Relaxed structures: I4mm BaSrTi2O6(110) [perovskite (100)] on I4mm Pb2ZrTiO6(110) [perovskite (100)]

1 cell of BaSrTi2O6(110) on 1 of Pb2ZrTiO6(110), with [1-1-1] along [1-11]; the film is strained by +4.5% and +1.9% in the plane and −1.8% along its normal. The learned potential PET-MAD placed the film on the substrate, for up to three pairs of terminations. DFT then relaxed up to 6 Å on each side of the interface, with the rest of the substrate held and the rest of the film rigid, and the same atoms of each slab alone.

The interface (5 Ba, 60 O, 10 Pb, 5 Sr, 15 Ti and 5 Zr atoms), relaxed in r2SCAN+rVV10:
100
Lattice="5.7721 0 0 -0.1768 5.7694 0 0 0 51.2" pbc="T T F"
O 4.802 1.561 6.828
Pb 1.295 1.424 6.857
Pb 4.099 3.858 6.927
O 1.714 3.699 6.957
O -0.028 5.157 8.718
O 2.815 5.531 8.746
Zr 4.496 1.129 8.822
Ti 1.473 4.09 8.779
O 0.628 2.261 8.922
O 3.434 2.858 8.877
O 1.745 3.916 10.79
O 4.719 1.111 10.911
Pb 1.432 1.33 10.936
Pb 4.185 4.093 10.883
Ti 4.495 1.239 12.868
O 0.276 2.449 12.868
O 3.178 2.515 12.868
Zr 1.508 4.136 12.868
O 3.156 5.418 12.868
O 0.105 5.496 12.868
O 4.691 1.049 14.819
Pb 1.448 1.395 14.878
O 1.716 3.934 14.937
Pb 4.246 4.279 14.878
Zr 4.482 1.251 16.887
O 0.358 2.534 16.887
O 3.08 2.611 16.887
Ti 1.52 4.124 16.887
O 3.074 5.334 16.887
O 0.204 5.4 16.887
O 1.716 3.934 18.837
Pb 1.448 1.395 18.896
Pb 4.246 4.279 18.896
O 4.691 1.049 18.955
Ti 4.504 1.254 20.896
O 0.298 2.425 20.894
O 3.208 2.535 20.897
Zr 1.504 4.138 20.909
O 3.138 5.431 20.902
O 0.068 5.451 20.902
O 4.679 1.04 22.838
Pb 4.252 4.31 22.836
Pb 1.486 1.451 22.973
O 1.735 3.904 22.977
Zr 4.51 1.227 24.901
O 0.281 2.616 24.906
O 3.086 5.314 24.892
O 3.002 2.508 25.025
Ti 1.551 4.14 24.961
O 0.283 5.482 24.97
Sr 1.602 1.313 26.937
O 1.61 3.996 26.912
Ba 4.468 4.099 26.92
O 4.664 1.102 26.967
Ti 4.534 1.328 28.874
O 3.17 2.546 28.852
O 0.205 2.568 28.865
Ti 1.557 4.218 28.859
O 0.185 5.415 28.885
O 2.994 5.454 28.853
O 4.61 1.071 30.798
Ba 1.655 1.235 30.799
O 1.687 4.012 30.796
Sr 4.392 4.189 30.8
Ti 4.473 1.274 32.724
O 3.175 2.538 32.726
O 0.229 2.597 32.722
Ti 1.498 4.158 32.724
O 0.199 5.421 32.727
O 3.024 5.484 32.731
O 4.664 1.141 34.664
Sr 1.586 1.276 34.662
O 1.643 3.977 34.664
Ba 4.437 4.11 34.662
Ti 4.473 1.274 36.597
O 3.173 2.537 36.6
O 0.227 2.599 36.605
Ti 1.498 4.159 36.597
O 0.201 5.423 36.599
O 3.026 5.482 36.595
O 4.617 1.092 38.537
Ba 1.639 1.226 38.536
O 1.689 4.025 38.537
Sr 4.383 4.161 38.536
Ti 4.414 1.22 40.446
Ti 1.435 4.098 40.443
O 0.261 2.625 40.458
O 3.189 2.552 40.456
O 0.192 5.412 40.453
O 3.058 5.513 40.473
O 4.669 1.146 42.397
O 1.643 3.984 42.404
Ba 4.45 4.115 42.475
Sr 1.618 1.279 42.573
Ti 4.548 1.336 44.228
Ti 1.572 4.236 44.23
O 3.166 2.459 44.284
O 0.24 5.415 44.287
O 0.197 2.519 44.376
O 2.992 5.41 44.355

The strained slab of I4mm BaSrTi2O6(110) [perovskite (100)] alone (5 Ba, 30 O, 5 Sr and 10 Ti atoms), relaxed in r2SCAN+rVV10:
50
Lattice="5.7721 0 0 -0.1768 5.7694 0 0 0 30.72" pbc="T T F"
O 4.733 1.167 6.651
O 1.603 3.895 6.652
Ba 4.436 4.146 6.673
Sr 1.556 1.335 6.939
Ti 4.502 1.306 8.509
O 3.162 2.584 8.537
Ti 1.524 4.183 8.506
O 0.161 5.437 8.536
O 2.98 5.51 8.475
O 0.192 2.614 8.615
O 4.603 1.06 10.49
Ba 1.646 1.23 10.534
O 1.712 4.035 10.49
Sr 4.377 4.184 10.518
Ti 4.473 1.274 12.413
O 3.176 2.538 12.415
O 0.229 2.597 12.411
Ti 1.499 4.158 12.413
O 0.2 5.421 12.415
O 3.025 5.483 12.42
O 4.664 1.14 14.353
Sr 1.586 1.276 14.351
O 1.643 3.977 14.353
Ba 4.437 4.11 14.351
Ti 4.473 1.273 16.286
O 3.174 2.537 16.289
O 0.227 2.599 16.294
Ti 1.499 4.158 16.286
O 0.201 5.423 16.288
O 3.027 5.481 16.284
O 4.618 1.092 18.226
Ba 1.64 1.225 18.225
O 1.69 4.025 18.226
Sr 4.384 4.16 18.225
Ti 4.415 1.22 20.135
O 0.261 2.625 20.147
O 3.189 2.552 20.145
Ti 1.435 4.098 20.132
O 0.193 5.412 20.142
O 3.059 5.513 20.162
O 4.669 1.146 22.086
O 1.644 3.983 22.093
Ba 4.45 4.115 22.164
Sr 1.619 1.279 22.262
Ti 4.549 1.335 23.916
Ti 1.572 4.236 23.919
O 3.167 2.459 23.973
O 0.241 5.414 23.976
O 2.992 5.41 24.044
O 0.198 2.518 24.065

The interface (5 Ba, 60 O, 10 Pb, 5 Sr, 15 Ti and 5 Zr atoms), relaxed in r2SCAN+rVV10:
100
Lattice="5.7721 0 0 -0.1768 5.7694 0 0 0 51.2" pbc="T T F"
Pb 1.295 1.424 6.837
O 4.802 1.561 6.808
O 1.714 3.699 6.937
Pb 4.099 3.858 6.907
O -0.028 5.157 8.698
O 2.815 5.531 8.726
Zr 4.496 1.129 8.802
Ti 1.473 4.09 8.759
O 0.628 2.261 8.902
O 3.434 2.858 8.857
O 1.745 3.916 10.77
O 4.719 1.111 10.891
Pb 1.432 1.33 10.916
Pb 4.185 4.093 10.863
Ti 4.495 1.239 12.848
O 0.276 2.449 12.848
O 3.178 2.515 12.848
Zr 1.508 4.136 12.848
O 3.156 5.418 12.848
O 0.105 5.496 12.848
O 4.691 1.049 14.799
Pb 1.448 1.395 14.858
O 1.716 3.934 14.916
Pb 4.246 4.279 14.858
Zr 4.482 1.251 16.867
O 0.358 2.534 16.867
O 3.08 2.611 16.867
Ti 1.52 4.124 16.867
O 3.074 5.334 16.867
O 0.204 5.4 16.867
O 1.716 3.934 18.817
O 4.691 1.049 18.935
Pb 1.448 1.395 18.876
Pb 4.246 4.279 18.876
O 0.26 2.44 20.838
O 3.124 5.442 20.842
Ti 4.53 1.267 20.88
O 3.156 2.501 20.918
Zr 1.556 4.145 20.878
O 0.048 5.424 20.911
O 4.579 1.015 22.847
Pb 4.586 4.393 22.854
Pb 1.768 1.494 22.955
O 1.521 3.894 22.956
O 3.062 2.611 24.643
O 0.225 5.4 24.7
Zr 4.488 1.328 24.898
Ti 1.524 4.195 24.872
O 0.356 2.57 25.146
O 3.069 5.377 25.127
O 1.756 3.941 26.899
O 4.818 0.96 26.968
Ti 0.672 2.286 27.093
Ti 3.391 5.087 27.088
O 1.954 1.132 27.225
O 4.576 3.831 27.208
Ba 0.44 5.239 28.939
Sr 3.532 2.247 28.953
O 0.382 2.437 28.983
O 3.2 5.32 28.98
O 4.799 0.929 30.893
O 1.874 1.008 30.919
Ti 0.64 2.342 30.914
O 1.829 3.821 30.907
O 4.688 3.9 30.921
Ti 3.429 5.21 30.916
Ba 3.413 2.328 32.84
O 0.438 2.464 32.841
Sr 0.491 5.161 32.84
O 3.189 5.301 32.841
O 1.879 1.017 34.778
O 4.828 0.961 34.773
Ti 0.577 2.277 34.775
O 1.855 3.843 34.782
O 4.679 3.904 34.777
Ti 3.375 5.162 34.775
Sr 3.466 2.277 36.713
O 0.391 2.416 36.715
Ba 0.439 5.213 36.713
O 3.236 5.349 36.715
Ti 0.577 2.277 38.648
O 1.853 3.845 38.646
Ti 3.375 5.162 38.648
O 1.881 1.019 38.65
O 4.829 0.959 38.656
O 4.677 3.902 38.651
Ba 3.419 2.327 40.534
O 0.446 2.494 40.569
Sr 0.515 5.145 40.551
O 3.158 5.291 40.57
O 4.856 0.929 42.455
O 1.899 0.98 42.529
O 4.716 3.885 42.53
Ti 0.582 2.279 42.554
O 1.887 3.81 42.583
Ti 3.384 5.167 42.553
Sr 3.518 2.235 44.119
O 0.319 2.394 44.407
Ba 0.469 5.193 44.393
O 3.251 5.421 44.407

The strained slab of I4mm BaSrTi2O6(110) [perovskite (100)] alone (5 Ba, 30 O, 5 Sr and 10 Ti atoms), relaxed in r2SCAN+rVV10:
50
Lattice="5.7721 0 0 -0.1768 5.7694 0 0 0 30.72" pbc="T T F"
O 4.739 0.919 6.673
O 1.865 1.06 6.747
O 1.778 3.805 6.683
O 4.605 3.888 6.737
Ti 0.649 2.359 6.8
Ti 3.433 5.232 6.8
Sr 3.482 2.335 8.454
O 0.369 2.401 8.622
Ba 0.452 5.252 8.551
O 3.222 5.306 8.627
O 4.798 0.93 10.564
O 1.872 1.006 10.571
Ti 0.648 2.347 10.579
O 1.824 3.812 10.555
O 4.695 3.909 10.572
Ti 3.451 5.231 10.582
Ba 3.417 2.33 12.49
O 0.442 2.466 12.491
Sr 0.494 5.163 12.49
O 3.192 5.303 12.491
O 1.883 1.019 14.428
O 4.831 0.963 14.423
Ti 0.581 2.279 14.425
O 1.858 3.845 14.432
O 4.682 3.906 14.427
Ti 3.378 5.164 14.425
Sr 3.469 2.279 16.363
O 0.395 2.418 16.365
Ba 0.443 5.215 16.363
O 3.239 5.351 16.365
O 1.884 1.021 18.3
O 4.833 0.961 18.306
Ti 0.581 2.279 18.298
O 1.856 3.847 18.297
O 4.681 3.904 18.301
Ti 3.378 5.164 18.299
Ba 3.423 2.329 20.183
O 0.449 2.496 20.219
Sr 0.518 5.147 20.201
O 3.162 5.293 20.22
O 4.86 0.931 22.105
O 1.902 0.982 22.179
Ti 0.586 2.28 22.204
O 1.89 3.812 22.233
O 4.719 3.887 22.18
Ti 3.388 5.169 22.203
Sr 3.521 2.237 23.769
Ba 0.473 5.195 24.043
O 0.322 2.396 24.057
O 3.255 5.423 24.057

The interface (5 Ba, 60 O, 10 Pb, 5 Sr, 15 Ti and 5 Zr atoms), relaxed in r2SCAN+rVV10:
100
Lattice="5.7721 0 0 -0.1768 5.7694 0 0 0 50.4" pbc="T T F"
O 0.216 2.483 6.525
O 3.113 5.479 6.533
O 3.178 2.519 6.611
Zr 1.514 4.131 6.608
O 0.097 5.491 6.589
Ti 4.5 1.241 6.708
Pb 1.519 1.359 8.401
Pb 4.305 4.229 8.376
O 4.66 1.079 8.503
O 1.671 3.965 8.556
O 3.076 2.59 10.536
Zr 4.483 1.246 10.584
O 0.354 2.541 10.573
Ti 1.515 4.126 10.576
O 3.079 5.32 10.57
O 0.221 5.396 10.559
O 1.716 3.934 12.501
O 4.691 1.049 12.618
Pb 1.448 1.395 12.56
Pb 4.246 4.279 12.56
Ti 4.495 1.239 14.569
O 0.276 2.449 14.569
O 3.178 2.515 14.569
Zr 1.508 4.136 14.569
O 3.156 5.418 14.569
O 0.105 5.496 14.569
O 4.691 1.049 16.519
Pb 1.448 1.395 16.578
O 1.716 3.934 16.637
Pb 4.246 4.279 16.578
Zr 4.482 1.251 18.587
O 0.358 2.534 18.587
O 3.08 2.611 18.587
Ti 1.52 4.124 18.587
O 3.074 5.334 18.587
O 0.204 5.4 18.587
O 1.72 3.948 20.53
Pb 1.424 1.375 20.599
Pb 4.228 4.272 20.584
O 4.704 1.038 20.657
Ti 4.465 1.24 22.604
O 0.26 2.459 22.591
O 3.168 2.498 22.559
Zr 1.508 4.122 22.593
O 3.17 5.413 22.589
O 0.146 5.524 22.638
O 4.69 1.08 24.582
Pb 1.348 1.313 24.551
O 1.774 3.916 24.645
Pb 4.227 4.293 24.646
Ti 4.415 1.24 26.529
O 0.278 2.544 26.518
Ti 1.434 4.067 26.542
O 0.164 5.347 26.546
O 3.086 5.457 26.518
O 3.217 2.566 26.602
O 4.637 1.085 28.455
Ba 1.622 1.159 28.45
O 1.701 4.013 28.457
Sr 4.338 4.125 28.452
Ti 4.419 1.194 30.385
O 3.162 2.516 30.384
O 0.249 2.595 30.379
Ti 1.442 4.071 30.389
O 0.195 5.402 30.394
O 3.046 5.484 30.388
O 4.661 1.112 32.317
Sr 1.583 1.248 32.315
O 1.64 3.949 32.316
Ba 4.434 4.082 32.315
Ti 1.495 4.13 34.25
O 3.024 5.454 34.248
Ti 4.47 1.246 34.25
O 3.171 2.509 34.253
O 0.224 2.571 34.258
O 0.198 5.395 34.252
O 4.614 1.064 36.19
Ba 1.636 1.197 36.188
O 1.686 3.997 36.19
Sr 4.381 4.133 36.189
Ti 4.47 1.246 38.123
O 3.172 2.51 38.126
O 0.226 2.569 38.122
Ti 1.495 4.13 38.124
O 0.196 5.393 38.126
O 3.021 5.455 38.131
O 4.691 1.121 40.044
Sr 1.566 1.271 40.026
O 1.631 3.918 40.045
Ba 4.432 4.088 40.009
O 2.991 5.481 41.93
Ti 4.471 1.251 42.029
O 3.132 2.527 42.004
Ti 1.5 4.14 42.029
O 0.178 5.432 42.006
O 0.189 2.601 42.058
Sr 4.337 4.183 43.594
O 4.594 0.991 43.882
Ba 1.615 1.227 43.868
O 1.758 4.015 43.882
